Relaxed structures: amorphous Sb38Ge23Te39

A learned potential made each cell by melting and quenching, and DFT then relaxed it at 0 K.

A cell of the glass, with its volume free (23 Ge, 38 Sb and 39 Te atoms), relaxed in r2SCAN+rVV10:
100
Lattice="14.8213 0 0 0 14.8213 0 0 0 14.8213" pbc="T T T"
Ge 12.979 9.887 0.427
Te 7.086 14.453 0.442
Sb 0.472 8.572 0.451
Sb 13.671 3.338 0.675
Sb 5.022 9.44 0.71
Sb 8.956 10.027 0.715
Te 14.368 12.171 0.777
Te 10.808 13.126 1.018
Sb 9.576 3.606 1.067
Sb 14.69 0.656 1.155
Ge 1.695 10.773 1.757
Te 1.038 4.819 1.858
Sb 2.802 0.073 2.413
Ge 14.486 7.017 2.459
Te 4.921 3.972 2.573
Sb 8.046 1.427 2.699
Sb 11.801 6.66 2.687
Te 6.986 8.934 2.664
Te 11.668 9.572 2.679
Te 11.898 3.314 2.847
Sb 5.093 13.03 2.863
Te 8.243 11.94 3.076
Ge 3.445 7.905 3.263
Sb 9.984 14.217 3.454
Te 13.628 14.612 3.677
Ge 3.374 2.265 3.826
Te 8.202 5.845 3.976
Ge 1.129 8.057 4.165
Te 0.233 10.598 4.156
Ge 6.437 14.79 4.419
Sb 1.43 3.94 4.742
Sb 3.871 5.578 4.676
Ge 1.195 14.679 4.776
Sb 9.026 3.341 5.087
Ge 4.07 9.215 5.319
Sb 4.457 11.849 5.445
Te 12.063 6.314 5.549
Ge 4.907 1.529 5.6
Ge 1.824 12.346 5.575
Te 10.064 9.726 5.822
Ge 9.508 7.173 5.859
Sb 6.421 8.312 6.23
Sb 7.578 13.104 6.231
Ge 12.71 8.899 6.355
Te 12.384 12.923 6.516
Te 0.824 7.183 6.647
Te 12.811 2.085 6.65
Sb 6.674 3.288 6.723
Te 9.368 0.485 6.768
Ge 0.357 0.811 7.082
Ge 2.487 9.085 7.284
Te 3.853 0.205 7.585
Te 1.627 3.094 7.792
Ge 1.388 11.28 7.773
Sb 6.056 5.91 7.922
Ge 8.684 6.575 8.144
Sb 13.864 4.248 8.299
Ge 6.262 14.231 8.3
Ge 11.814 0.049 8.363
Ge 13.923 12.023 8.429
Te 10.248 4.535 8.635
Sb 9.576 11.196 8.58
Sb 6.293 9.886 8.664
Sb 7.703 1.609 8.902
Te 12.304 8.125 8.967
Sb 3.908 8.396 9.449
Te 14.562 14.358 9.513
Te 2.951 12.271 9.619
Sb 8.642 8.699 9.841
Sb 12.167 10.725 10.023
Te 0.601 6.595 10.182
Sb 6.152 12.838 10.605
Te 13.44 2.96 10.765
Ge 3.139 6.282 10.938
Te 8.969 13.018 10.87
Te 3.594 3.722 11.031
Sb 10.049 4.545 11.44
Sb 7.142 4.697 11.374
Te 5.381 0.625 11.478
Sb 3.093 10.175 11.635
Te 0.266 10.019 11.918
Sb 10.836 7.366 12.014
Ge 14.609 4.928 12.074
Te 12.605 13.955 12.285
Sb 6.825 7.401 12.534
Sb 7.873 0.963 12.933
Sb 0.515 12.753 12.94
Te 1.327 1.207 13.033
Sb 2.115 4.145 13.377
Sb 2.764 7.254 13.373
Te 11.308 10.361 13.353
Te 12.966 6.329 13.654
Te 6.842 10.688 13.676
Te 10.853 2.182 13.833
Te 6.888 3.439 13.894
Te 3.402 12.553 14.131
Te 9.058 7.048 14.248
Sb 3.796 0.505 14.328
Ge 12.316 0.083 14.705
Sb 5.175 6.651 14.764

A cell of the glass, with its volume free (23 Ge, 38 Sb and 39 Te atoms), relaxed in r2SCAN+rVV10:
100
Lattice="14.7733 0 0 0 14.7733 0 0 0 14.7733" pbc="T T T"
Ge 0.048 3.428 0.002
Te 4.888 4.409 0.388
Te 8.314 6.231 0.732
Te 1.334 9.658 0.72
Ge 13.955 1.194 0.776
Sb 3.3 1.581 0.843
Te 4.606 12.687 0.926
Te 8.859 13.33 1.177
Te 10.272 3.236 1.376
Sb 12.774 8.601 1.525
Sb 10.658 10.651 1.469
Te 13.052 12.396 1.544
Sb 1.265 14.391 1.536
Sb 1.234 5.286 1.624
Sb 11.826 5.945 1.987
Sb 7.851 1.87 2.059
Te 4.429 8.465 2.257
Sb 6.153 10.681 2.348
Ge 12.143 1.677 2.403
Sb 8.677 8.303 2.527
Sb 6.612 4.485 2.703
Ge 2.443 3.209 2.855
Te 5.174 0.533 3.345
Ge 14.006 5.326 3.356
Sb 11.026 14.347 3.671
Sb 0.964 11.008 3.787
Ge 13.42 3.064 3.994
Ge 10.347 6.865 4.036
Ge 13.796 9.107 4.051
Sb 3.306 13.38 4.254
Ge 6.992 7.08 4.419
Sb 0.885 1.702 4.511
Sb 4.507 3.497 4.631
Te 8.874 1.243 4.65
Te 11.677 10.412 4.847
Te 8.713 5.008 5.016
Ge 6.997 13.968 5.047
Sb 5.311 11.43 5.068
Te 4.317 6.312 5.414
Sb 13.547 6.822 5.518
Te 2.791 9.909 5.782
Te 14.713 12.807 5.796
Sb 12.744 0.362 5.982
Te 11.872 3.299 6.055
Ge 10.773 8.19 6.211
Te 7.962 8.922 6.195
Te 1.459 3.367 6.745
Te 9.299 12.41 6.651
Sb 3.158 14.335 6.983
Te 5.912 0.286 7.267
Ge 0.566 7.033 7.535
Ge 2.997 6.349 7.703
Ge 10.922 14.19 7.718
Sb 3.571 11.69 8.08
Sb 6.334 4.357 8.216
Ge 13.996 3.077 8.286
Te 9.936 5.769 8.317
Sb 14.654 9.56 8.255
Sb 9.271 1.308 8.487
Sb 14.593 13.993 8.621
Sb 7.386 7.125 8.651
Sb 7.193 12.346 8.651
Te 4.094 8.396 9.095
Te 12.035 9.144 9.218
Sb 3.709 4.378 9.469
Te 14.359 5.574 9.504
Te 12.174 13.148 9.784
Sb 11.1 2.999 9.908
Te 8.635 10.192 10.1
Ge 11.761 6.623 10.222
Sb 1.696 12.366 10.159
Ge 8.214 14.311 10.171
Te 0.422 1.532 10.487
Te 3.951 0.142 10.926
Sb 1.01 9.673 10.916
Sb 6.639 3.609 11
Ge 4.267 6.553 10.997
Ge 6.424 0.975 11.087
Te 4.992 12.25 11.296
Ge 6.462 9.653 11.526
Ge 12.873 1.896 11.724
Te 6.841 6.914 11.698
Te 9.308 3.476 12.058
Sb 13.192 10.443 12.085
Sb 9.481 13.099 12.11
Te 2.829 7.235 13.023
Te 10.64 7.257 13.025
Te 12.997 4.203 13.067
Te 2.063 2.767 13.302
Sb 10.169 10.123 13.313
Sb 13.404 7.844 13.475
Te 1.445 13.27 13.549
Te 12.774 14.731 13.528
Te 6.61 0.907 13.698
Ge 7.103 12.843 13.737
Sb 3.313 11.009 13.782
Sb 9.521 0.587 13.862
Te 7.428 9.858 14.038
Ge 14.463 11.348 14.32
Sb 5.431 7.148 14.615

A cell of the glass, with its volume free (23 Ge, 38 Sb and 39 Te atoms), relaxed in r2SCAN+rVV10:
100
Lattice="14.8142 0 0 0 14.8142 0 0 0 14.8142" pbc="T T T"
Te 1.732 10.73 0.138
Sb 3.871 4.091 0.184
Sb 10.104 11.043 0.213
Sb 14.672 14.358 0.411
Ge 2.254 6.336 0.54
Sb 1.015 2.207 0.627
Sb 4.069 8.271 1.13
Te 9.993 8.256 1.204
Sb 11.878 4.634 1.441
Te 6.203 10.831 1.42
Te 4.518 14.401 1.954
Te 7.926 2.024 2.124
Sb 12.123 0.384 2.176
Sb 6.121 6.449 2.388
Sb 13.261 6.931 2.612
Sb 8.354 13.084 2.647
Te 4.055 3.358 2.904
Sb 1.083 5.814 2.928
Te 12.798 10.669 2.916
Ge 4.306 11.902 2.896
Sb 1.621 11.094 3.011
Ge 0.534 3.188 3.069
Sb 0.807 13.88 3.112
Sb 7.693 8.811 3.227
Ge 9.746 0.459 3.264
Sb 12.713 2.876 3.514
Sb 6.542 0.232 3.878
Sb 13.01 13.221 4.167
Sb 8.974 4.774 4.275
Te 3.258 8.153 4.579
Te 9.49 11.641 4.808
Ge 1.68 2.693 5.242
Sb 4.897 5.39 5.247
Ge 5.707 9.119 5.259
Te 9.263 7.284 5.421
Te 3.096 0.472 5.462
Te 5.101 11.763 5.471
Te 13.444 6.007 5.566
Te 9.814 0.874 5.838
Te 6.971 3.488 5.996
Sb 10.99 3.454 6.036
Te 1.638 11.381 6.541
Ge 2.672 4.515 6.643
Ge 1.741 8.707 6.681
Te 14.31 2.045 6.857
Sb 7.936 12.684 6.936
Te 12.212 10.196 6.96
Ge 11.685 7.2 7.409
Sb 5.826 7.356 7.424
Sb 4.982 1.245 7.496
Sb 0.656 6.158 7.792
Te 8.17 10.055 8.057
Ge 14.415 11.16 8.13
Ge 8.002 5.102 8.187
Sb 1.149 0.262 8.408
Ge 3.58 8.401 8.387
Te 13.548 13.576 8.387
Te 4.385 13.565 8.731
Te 3.215 3.044 8.775
Te 9.896 3.157 8.844
Te 10.158 13.383 8.838
Ge 10.529 10.72 8.935
Sb 14.257 3.759 9.142
Ge 11.796 4.983 9.11
Te 9.505 7.292 9.646
Te 13.43 7.645 9.687
Te 4.524 10.313 9.904
Te 2.623 6.626 10.136
Te 7.316 1.035 10.347
Sb 6.794 7.593 10.335
Ge 14.737 9.822 10.28
Te 6.404 4.805 10.37
Sb 7.913 13.093 10.907
Sb 0.444 1.596 10.952
Ge 10.947 9.674 11.199
Te 12.644 0.656 11.297
Ge 4.159 14.27 11.284
Ge 11.996 5.346 11.613
Te 1.693 13.315 11.61
Ge 1.672 8.573 11.681
Te 13.026 11.344 11.65
Sb 14.517 4.861 12.422
Ge 3.488 10.14 12.401
Ge 11.44 7.58 12.501
Sb 8.733 10.208 12.633
Te 3.956 1.754 12.701
Te 10.121 3.896 12.829
Sb 6.781 2.031 12.914
Te 5.531 12.601 12.856
Te 9.609 13.806 13.083
Te 4.861 7.981 13.264
Ge 0.663 7.133 13.497
Sb 8.943 7.449 13.511
Sb 11.774 1.802 13.73
Sb 2.413 13.412 14.35
Ge 13.664 3.515 14.544
Sb 13.196 8.093 14.528
Sb 7.097 14.383 14.563
Te 6.55 5.017 14.75
Sb 13.073 11.019 14.787

A cell of the glass, with its volume free (23 Ge, 38 Sb and 39 Te atoms), relaxed in r2SCAN+rVV10:
100
Lattice="14.757 0 0 0 14.757 0 0 0 14.757" pbc="T T T"
Te 1.52 6.069 0.006
Te 1.753 12.49 0.036
Te 2.326 1.667 0.061
Sb 8.485 6.368 0.078
Ge 3.79 7.606 0.225
Te 14.01 9.773 0.159
Sb 4.327 11.199 0.15
Ge 11.294 12.435 0.207
Te 9.037 13.772 0.333
Sb 6.453 2.367 0.548
Te 13.166 14.202 0.778
Te 10.382 3.069 1.5
Sb 7.869 8.772 1.582
Ge 7.936 4.27 1.747
Ge 10.559 8.755 1.698
Sb 12.822 5.495 1.907
Te 2.666 9.405 1.934
Ge 5.868 14.417 1.935
Sb 0.149 7.613 2.055
Te 4.938 5.596 2.27
Ge 11.393 11.003 2.284
Sb 2.426 3.905 2.558
Te 14.455 2.541 2.664
Te 5.893 11.782 2.816
Sb 3.252 14.695 2.805
Ge 9.495 14.085 2.899
Sb 11.873 0.651 3.062
Sb 13.853 11.633 3.15
Sb 10.683 6.74 3.454
Te 7.538 0.781 3.848
Sb 7.218 5.63 3.974
Sb 4.716 8.871 4.091
Te 9.6 11.693 4.051
Te 3.837 2.185 4.397
Te 1.37 5.903 4.371
Ge 4.21 12.848 4.623
Sb 0.579 0.232 4.903
Sb 13.522 4.172 4.935
Te 14.118 9.361 4.89
Te 10.872 3.119 5.128
Sb 12.796 13.49 5.198
Sb 3.824 6.504 5.641
Sb 2.922 10.553 5.573
Sb 11.571 8.349 5.692
Sb 6.409 13.2 6.081
Te 6.94 9.09 6.211
Te 6.979 3.967 6.257
Ge 0.005 2.3 6.502
Te 9.753 14.598 6.975
Sb 9.312 5.442 7.181
Te 1.829 13.703 7.22
Te 12.706 6.283 7.316
Sb 2.11 8.143 7.306
Ge 14.225 12.509 7.394
Te 2.219 3.301 7.472
Ge 11.001 2.137 7.565
Sb 5.174 10.899 7.611
Ge 5.922 6.998 7.775
Te 5.524 0.249 8.05
Ge 13.324 1.729 8.375
Te 10.756 10.971 8.586
Ge 8.062 1.188 8.711
Sb 13.473 10.197 8.941
Sb 0.929 5.395 8.995
Ge 9.449 3.511 9.059
Ge 13.283 14.135 9.07
Te 4.12 8.464 9.225
Ge 10.858 13.525 9.156
Te 8.178 7.209 9.264
Sb 4.976 4.094 9.678
Ge 13.833 3.601 9.939
Te 7.141 11.27 10.033
Sb 12.057 7.753 10.142
Te 3.213 12.095 10.255
Ge 11.435 3.819 10.508
Ge 5.604 13.411 10.558
Sb 2.134 14.666 10.689
Te 9.103 14.58 10.892
Sb 7.604 4.738 11.087
Te 2.843 5.315 11.147
Te 4.914 1.858 11.427
Te 14.487 7.363 11.472
Sb 14.235 13.925 11.547
Sb 14.128 11.057 11.69
Sb 6.256 8.983 11.879
Sb 11.858 1.648 12.192
Te 14.532 2.846 12.338
Sb 10.551 5.596 12.258
Sb 11.4 11.811 12.292
Te 10.499 9.125 12.392
Te 3.52 9.301 12.731
Sb 7.908 2.262 12.867
Te 6.145 6.234 13.287
Ge 2.882 14.307 13.312
Te 5.454 13.707 13.601
Ge 10.271 3.225 13.666
Sb 13.105 5.844 13.679
Sb 4.26 3.488 13.759
Te 7.435 10.442 14.068
Ge 11.973 8.213 14.468

A cell of the glass, with its volume free (23 Ge, 38 Sb and 39 Te atoms), relaxed in r2SCAN+rVV10:
100
Lattice="14.6761 0 0 0 14.6761 0 0 0 14.6761" pbc="T T T"
Ge 2.748 5.11 0.231
Sb 3.003 9.099 0.44
Te 10.167 2.125 0.509
Sb 11.46 10.156 0.757
Sb 5.633 13.789 0.821
Ge 7.594 2.302 1.208
Te 13.12 13.846 1.236
Te 2.513 14.643 1.49
Sb 8.706 10.097 1.671
Ge 9.325 6.039 1.829
Ge 0.067 7.838 1.942
Te 0.639 10.479 1.921
Ge 14.673 2.903 2.131
Te 5.121 11.184 2.179
Ge 10.555 14.351 2.269
Te 7.082 4.624 2.37
Ge 2.026 4.273 2.482
Sb 12.06 7.979 2.542
Te 3.852 7.435 2.641
Te 7.084 0.451 2.997
Sb 0.217 0.42 3.137
Sb 2.698 12.204 3.222
Sb 10.406 4.008 3.287
Te 3.979 2.913 3.531
Te 13.221 4.535 3.579
Sb 8.841 7.99 3.649
Sb 1.482 6.536 3.862
Sb 9.764 11.662 3.885
Te 11.633 0.759 4.491
Ge 11.551 9.716 4.613
Sb 6.237 8.82 4.668
Te 13.424 11.576 5.146
Te 5.063 13.515 5.225
Sb 9.123 1.75 5.431
Sb 5.044 5.34 5.419
Te 2.845 9.866 5.394
Sb 2.722 0.887 5.51
Te 10.005 5.808 5.708
Sb 7.579 11.153 5.739
Ge 11.144 13.088 6.344
Te 0.496 2.713 6.482
Sb 14.018 7.27 6.611
Ge 3.649 11.946 6.843
Sb 12.373 4.158 6.896
Sb 11.155 8.259 6.928
Sb 6.35 3.281 7.039
Sb 0.258 10.01 6.999
Sb 2.637 5.481 7.138
Te 8.521 14.21 7.114
Sb 6.301 7.392 7.222
Te 1.626 13.489 7.485
Sb 4.772 0.784 7.572
Ge 10.161 2.811 7.681
Sb 8.585 9.684 7.937
Sb 3.541 8.114 8.081
Te 12.772 14.315 8.228
Ge 10.412 11.56 8.29
Ge 8.463 4.503 8.519
Ge 4.424 4.249 8.724
Te 5.11 11.243 8.943
Te 12.411 10.042 9.126
Sb 0.587 1.933 9.172
Sb 10.394 0.716 9.324
Sb 0.01 7.586 9.348
Ge 12.602 4.41 9.588
Te 3.361 2.102 9.909
Te 0.433 4.879 10.234
Sb 1.389 10.774 10.242
Te 10.928 6.246 10.503
Te 7.232 7.172 10.649
Ge 9.778 12.132 10.646
Sb 13.719 12.401 10.73
Sb 3.345 12.876 10.653
Te 7.754 3.248 10.814
Te 7.325 13.212 10.84
Te 3.307 7.453 10.939
Te 12.172 2.276 11.092
Sb 5.423 5.118 11.137
Ge 5.464 8.976 11.568
Te 9.192 9.741 11.717
Ge 12.958 7.286 12.092
Te 0.564 14.54 12.245
Te 11.115 13.344 12.566
Sb 10.191 4.412 12.739
Te 0.058 10.404 12.717
Sb 8.712 0.453 12.762
Ge 6.982 11.225 12.79
Te 3.836 11.923 13.272
Te 1.929 3.116 13.389
Ge 10.996 8.499 13.379
Ge 13.009 0.818 13.59
Te 6.01 1.821 13.864
Sb 8.954 6.773 13.954
Te 12.695 5.246 14.148
Sb 1.089 7.107 14.157
Te 5.634 8.089 14.204
Ge 1.248 12.641 14.213
Sb 5.431 5.207 14.257
Ge 14.187 2.963 14.373
Te 8.267 12.943 14.6

A cell of the glass, with its volume free (23 Ge, 38 Sb and 39 Te atoms), relaxed in r2SCAN+rVV10:
100
Lattice="14.7937 0 0 0 14.7937 0 0 0 14.7937" pbc="T T T"
Te 14.645 4.374 0.331
Te 4.219 11.155 0.359
Te 12.882 1.038 0.592
Sb 2.606 0.564 0.898
Te 4.984 2.036 0.919
Ge 10.887 12.339 1.089
Sb 8.732 4.561 1.258
Sb 8.626 7.401 1.425
Ge 5.98 7.887 1.557
Sb 1.478 10.346 1.567
Ge 0.214 6.665 1.7
Ge 3.906 13.209 1.931
Sb 13.055 13.517 2.21
Sb 12.423 7.389 2.397
Sb 13.923 2.858 2.603
Sb 6.092 10.328 2.696
Te 13.568 10.182 2.819
Te 6.302 13.702 2.762
Te 11.138 4.638 2.92
Te 4.5 6.219 2.974
Te 9.639 10.977 2.958
Te 9.281 0.862 3.131
Te 1.432 1.234 3.367
Sb 2.316 8.326 3.639
Te 2.347 12.409 3.936
Ge 8.964 7.072 4.141
Te 0.773 5.234 4.36
Ge 3.93 10.324 4.353
Sb 5.139 1.093 4.505
Sb 11.545 14.614 4.454
Te 7.806 4.688 4.9
Ge 0.064 9.386 5.033
Sb 13.432 7.024 5.065
Te 7.101 8.78 5.108
Sb 10.428 12.091 5.396
Sb 7.862 1.368 5.543
Ge 5.452 6.524 5.615
Ge 10.426 4.503 5.802
Sb 5.113 13.329 6.031
Te 4.147 3.517 6.163
Te 12.808 2.727 6.279
Sb 13.219 11.305 6.446
Te 14.714 13.832 6.425
Ge 1.994 2.005 6.493
Ge 0.326 3.879 6.561
Sb 10.704 7.194 6.567
Ge 3.97 9.894 6.849
Te 7.819 13.594 6.838
Te 3.215 7.405 6.948
Ge 7.169 4.8 7.634
Te 9.458 3.196 8.124
Ge 13.506 0.904 8.231
Te 1.826 10.606 8.219
Te 11.184 14.336 8.157
Te 8.411 7.07 8.343
Te 6.117 10.41 8.3
Te 0.129 5.726 8.416
Ge 1.802 13.228 8.351
Ge 4.225 13.85 8.536
Sb 12.225 6.649 9.022
Te 9.864 10.47 9.032
Sb 4.679 1.588 9.17
Te 1.824 1.91 9.238
Sb 12.461 11.558 9.318
Ge 5.361 7.786 9.921
Ge 10.776 4.576 9.963
Sb 2.904 4.876 10.029
Sb 7.671 0.613 10.278
Sb 4.809 11.936 10.361
Te 0.156 13.434 10.446
Sb 10.504 0.607 10.685
Te 5.775 4.955 10.77
Te 13.64 9.378 10.871
Te 2.732 7.669 10.966
Te 12.635 3.057 11.124
Ge 7.187 12.964 11.245
Ge 9.185 11.499 11.372
Sb 10.279 7.75 11.745
Te 13.769 5.647 11.754
Ge 4.454 1.551 11.868
Sb 8.942 5.205 11.865
Sb 0.926 10.989 11.873
Te 6.201 9.137 12.172
Sb 11.218 13.047 12.204
Sb 2.375 3.204 12.383
Te 3.466 14.036 12.684
Sb 6.91 1.552 13.002
Sb 0.79 0.196 13.057
Ge 2.773 6.914 13.518
Sb 9.005 9.708 13.465
Sb 6.057 5.171 13.645
Sb 11.982 6.537 13.785
Sb 10.608 3.989 13.915
Sb 6.918 13.539 13.869
Ge 5.105 7.647 14.028
Te 14.722 12.498 14.136
Te 0.678 8.424 14.294
Sb 9.706 14.239 14.333
Te 11.722 10.365 14.351
Sb 3.46 4.399 14.739
